Relaxed surfaces of MgRh3Tl2O8 (P63/mmc)

Miller indices refer to the conventional cell with roughly a = 6.2 Å, c = 12.8 Å. A slab's termination, or an adsorbate's site, needn't be the most stable one. Unless it was free, the lattice is the bulk crystal's, which may come from another functional.

A (0001) slab with O added as an adsorbate (4 Mg, 33 O, 12 Rh and 8 Tl atoms), relaxed in RPBE with the first 38 atoms held:
57
Lattice="6.2038 0 0 0 10.7453 0 0 0 27.4877" pbc="T T F"
Tl 3.102 3.764 6.294
Tl 3.102 8.991 6.256
O 1.537 4.498 8.23
O 4.667 4.498 8.23
O 3.102 7.316 8.211
O 1.652 9.861 8.168
O 4.552 9.861 8.168
O 3.102 1.88 8.265
O 0 1.998 8.263
O 0 7.234 8.309
Mg 0 0.068 8.996
Rh 3.102 0.06 9.249
Rh 0 5.425 9.216
Rh 1.553 8.131 9.247
Rh 4.651 8.131 9.247
Rh 1.539 2.767 9.271
Rh 4.665 2.767 9.271
Mg 3.102 5.465 9.263
O 1.614 0.986 10.249
O 4.59 0.986 10.249
O 0 8.963 10.238
O 3.102 9.029 10.235
O 3.102 3.539 10.304
O 0 3.662 10.267
O 1.455 6.382 10.255
O 4.749 6.382 10.255
Tl 0 0.045 12.295
Tl 3.102 1.827 12.528
Tl 0 7.199 12.481
Tl 3.102 5.418 12.714
O 0 8.911 14.705
O 3.102 9.034 14.743
O 1.647 1.009 14.754
O 4.556 1.009 14.754
O 3.102 3.59 14.772
O 0 3.655 14.775
O 1.488 6.358 14.761
O 4.716 6.358 14.761
Mg 0 0.004 15.643
Rh 3.102 0.048 15.791
Rh 1.557 2.77 15.772
Rh 4.646 2.77 15.772
Rh 0 5.436 15.758
Rh 1.572 8.135 15.764
Rh 4.631 8.135 15.764
Mg 3.102 5.436 16.033
O 3.102 1.87 16.674
O 0 7.239 16.69
O 0 1.832 16.796
O 1.445 4.492 16.85
O 4.759 4.492 16.85
O 3.102 7.357 16.774
O 1.572 9.879 16.768
O 4.631 9.879 16.768
O 0 1.829 18.241
Tl 0 10.079 18.928
Tl 0 4.24 19.016

A (0001) slab with O added as an adsorbate (4 Mg, 33 O, 12 Rh and 8 Tl atoms), relaxed in RPBE with the first 38 atoms held:
57
Lattice="6.2038 0 0 0 10.7453 0 0 0 27.4877" pbc="T T F"
Tl 3.102 3.764 6.294
Tl 3.102 8.991 6.256
O 1.537 4.498 8.23
O 4.667 4.498 8.23
O 3.102 7.316 8.211
O 1.652 9.861 8.168
O 4.552 9.861 8.168
O 3.102 1.88 8.265
O 0 1.998 8.263
O 0 7.234 8.309
Mg 0 0.068 8.996
Rh 3.102 0.06 9.249
Rh 0 5.425 9.216
Rh 1.553 8.131 9.247
Rh 4.651 8.131 9.247
Rh 1.539 2.767 9.271
Rh 4.665 2.767 9.271
Mg 3.102 5.465 9.263
O 1.614 0.986 10.249
O 4.59 0.986 10.249
O 0 8.963 10.238
O 3.102 9.029 10.235
O 3.102 3.539 10.304
O 0 3.662 10.267
O 1.455 6.382 10.255
O 4.749 6.382 10.255
Tl 0 0.045 12.295
Tl 3.102 1.827 12.528
Tl 0 7.199 12.481
Tl 3.102 5.418 12.714
O 0 8.911 14.705
O 3.102 9.034 14.743
O 1.647 1.009 14.754
O 4.556 1.009 14.754
O 3.102 3.59 14.772
O 0 3.655 14.775
O 1.488 6.358 14.761
O 4.716 6.358 14.761
Rh 1.555 2.741 15.744
Rh 4.649 2.741 15.744
Rh 0 5.441 15.748
Rh 3.102 0.028 15.795
Mg 0 0.061 15.786
Rh 1.571 8.145 15.766
Rh 4.633 8.145 15.766
Mg 3.102 5.435 16.047
O 3.102 1.848 16.694
O 0 7.234 16.667
O 0 1.927 16.801
O 3.102 7.35 16.761
O 1.606 9.875 16.752
O 4.598 9.875 16.752
O 1.417 4.481 16.9
O 4.787 4.481 16.9
Tl 0 3.607 18.549
Tl 0 0.137 19.717
O 0 2.426 20.191

A (0001) slab with Cl added as an adsorbate (1 Cl, 4 Mg, 32 O, 12 Rh and 8 Tl atoms), relaxed in RPBE with the first 38 atoms held:
57
Lattice="6.2038 0 0 0 10.7453 0 0 0 27.4877" pbc="T T F"
Tl 3.102 3.764 6.294
Tl 3.102 8.991 6.256
O 1.537 4.498 8.23
O 4.667 4.498 8.23
O 3.102 7.316 8.211
O 1.652 9.861 8.168
O 4.552 9.861 8.168
O 3.102 1.88 8.265
O 0 1.998 8.263
O 0 7.234 8.309
Mg 0 0.068 8.996
Rh 3.102 0.06 9.249
Rh 0 5.425 9.216
Rh 1.553 8.131 9.247
Rh 4.651 8.131 9.247
Rh 1.539 2.767 9.271
Rh 4.665 2.767 9.271
Mg 3.102 5.465 9.263
O 1.614 0.986 10.249
O 4.59 0.986 10.249
O 0 8.963 10.238
O 3.102 9.029 10.235
O 3.102 3.539 10.304
O 0 3.662 10.267
O 1.455 6.382 10.255
O 4.749 6.382 10.255
Tl 0 0.045 12.295
Tl 3.102 1.827 12.528
Tl 0 7.199 12.481
Tl 3.102 5.418 12.714
O 0 8.911 14.705
O 3.102 9.034 14.743
O 1.647 1.009 14.754
O 4.556 1.009 14.754
O 3.102 3.59 14.772
O 0 3.655 14.775
O 1.488 6.358 14.761
O 4.716 6.358 14.761
Mg 0 0.089 15.74
Rh 1.567 2.784 15.745
Rh 4.637 2.784 15.745
Rh 0 5.45 15.725
Rh 1.573 8.105 15.728
Rh 4.631 8.105 15.728
Rh 3.102 0.044 15.796
O 3.102 1.868 16.702
O 0 1.964 16.728
O 0 7.24 16.735
O 1.57 9.851 16.747
O 4.634 9.851 16.747
O 1.401 4.479 16.85
O 4.803 4.479 16.85
O 3.102 7.382 16.783
Mg 3.102 5.447 17.359
Tl 0 9.074 18.785
Tl 0 3.632 18.947
Cl 3.102 5.337 19.727

A (0001) slab with Cl added as an adsorbate (1 Cl, 4 Mg, 32 O, 12 Rh and 8 Tl atoms), relaxed in RPBE with the first 38 atoms held:
57
Lattice="6.2038 0 0 0 10.7453 0 0 0 27.4877" pbc="T T F"
Tl 3.102 3.764 6.294
Tl 3.102 8.991 6.256
O 1.537 4.498 8.23
O 4.667 4.498 8.23
O 3.102 7.316 8.211
O 1.652 9.861 8.168
O 4.552 9.861 8.168
O 3.102 1.88 8.265
O 0 1.998 8.263
O 0 7.234 8.309
Mg 0 0.068 8.996
Rh 3.102 0.06 9.249
Rh 0 5.425 9.216
Rh 1.553 8.131 9.247
Rh 4.651 8.131 9.247
Rh 1.539 2.767 9.271
Rh 4.665 2.767 9.271
Mg 3.102 5.465 9.263
O 1.614 0.986 10.249
O 4.59 0.986 10.249
O 0 8.963 10.238
O 3.102 9.029 10.235
O 3.102 3.539 10.304
O 0 3.662 10.267
O 1.455 6.382 10.255
O 4.749 6.382 10.255
Tl 0 0.045 12.295
Tl 3.102 1.827 12.528
Tl 0 7.199 12.481
Tl 3.102 5.418 12.714
O 0 8.911 14.705
O 3.102 9.034 14.743
O 1.647 1.009 14.754
O 4.556 1.009 14.754
O 3.102 3.59 14.772
O 0 3.655 14.775
O 1.488 6.358 14.761
O 4.716 6.358 14.761
Rh 3.103 0.056 15.759
Rh 1.541 2.762 15.772
Rh 4.668 2.767 15.78
Rh 6.202 5.41 15.795
Rh 1.564 8.134 15.75
Rh 4.635 8.138 15.759
Mg 6.201 0.058 15.852
Mg 3.1 5.443 16.001
O 3.105 1.86 16.67
O 0 7.235 16.663
O 0.001 1.936 16.786
O 1.455 4.479 16.825
O 4.753 4.482 16.809
O 3.098 7.364 16.781
O 1.626 9.864 16.777
O 4.568 9.867 16.778
Tl 2.954 9.468 19.011
Tl 0.264 3.2 19.068
Cl 2.08 1.221 20.173

A (0001) slab (4 Mg, 32 O, 12 Rh and 8 Tl atoms), relaxed in RPBE with the first 38 atoms held:
56
Lattice="6.2038 0 0 0 10.7453 0 0 0 27.4877" pbc="T T F"
Tl 3.102 3.764 6.294
Tl 3.102 8.991 6.256
O 1.537 4.498 8.23
O 4.667 4.498 8.23
O 3.102 7.316 8.211
O 1.652 9.861 8.168
O 4.552 9.861 8.168
O 3.102 1.88 8.265
O 0 1.998 8.263
O 0 7.234 8.309
Mg 0 0.068 8.996
Rh 3.102 0.06 9.249
Rh 0 5.425 9.216
Rh 1.553 8.131 9.247
Rh 4.651 8.131 9.247
Rh 1.539 2.767 9.271
Rh 4.665 2.767 9.271
Mg 3.102 5.465 9.263
O 1.614 0.986 10.249
O 4.59 0.986 10.249
O 0 8.963 10.238
O 3.102 9.029 10.235
O 3.102 3.539 10.304
O 0 3.662 10.267
O 1.455 6.382 10.255
O 4.749 6.382 10.255
Tl 0 0.045 12.295
Tl 3.102 1.827 12.528
Tl 0 7.199 12.481
Tl 3.102 5.418 12.714
O 0 8.911 14.705
O 3.102 9.034 14.743
O 1.647 1.009 14.754
O 4.556 1.009 14.754
O 3.102 3.59 14.772
O 0 3.655 14.775
O 1.488 6.358 14.761
O 4.716 6.358 14.761
Mg 0 0.092 15.748
Rh 1.563 8.138 15.738
Rh 4.641 8.138 15.738
Rh 3.102 0.052 15.793
Rh 1.549 2.757 15.763
Rh 4.655 2.757 15.763
Rh 0 5.433 15.76
Mg 3.102 5.44 16.015
O 3.102 1.861 16.701
O 0 7.253 16.743
O 3.102 7.369 16.748
O 0 1.944 16.799
O 1.45 4.488 16.842
O 4.754 4.488 16.842
O 1.566 9.869 16.78
O 4.638 9.869 16.78
Tl 0 9.14 18.715
Tl 0 3.622 18.753
